Relaxed structures from a DFT study of a free-standing 1.17 nm thick (110) film of Nb (Im-3m); 5 atomic layers

They can include metastable forms, forms that only their symmetry keeps from distorting, and reference structures, such as a clean host or a free molecule. Many lattices were held, and may come from another functional.

A film (5 Nb atoms), relaxed in r2SCAN:
5
Lattice="2.8751 0 0 -0.9584 2.7107 0 0 0 24.4" pbc="T T F"
Nb 0 0 7.619
Nb 0.958 1.355 9.86
Nb 0 0 12.2
Nb 0.958 1.355 14.54
Nb 0 0 16.781
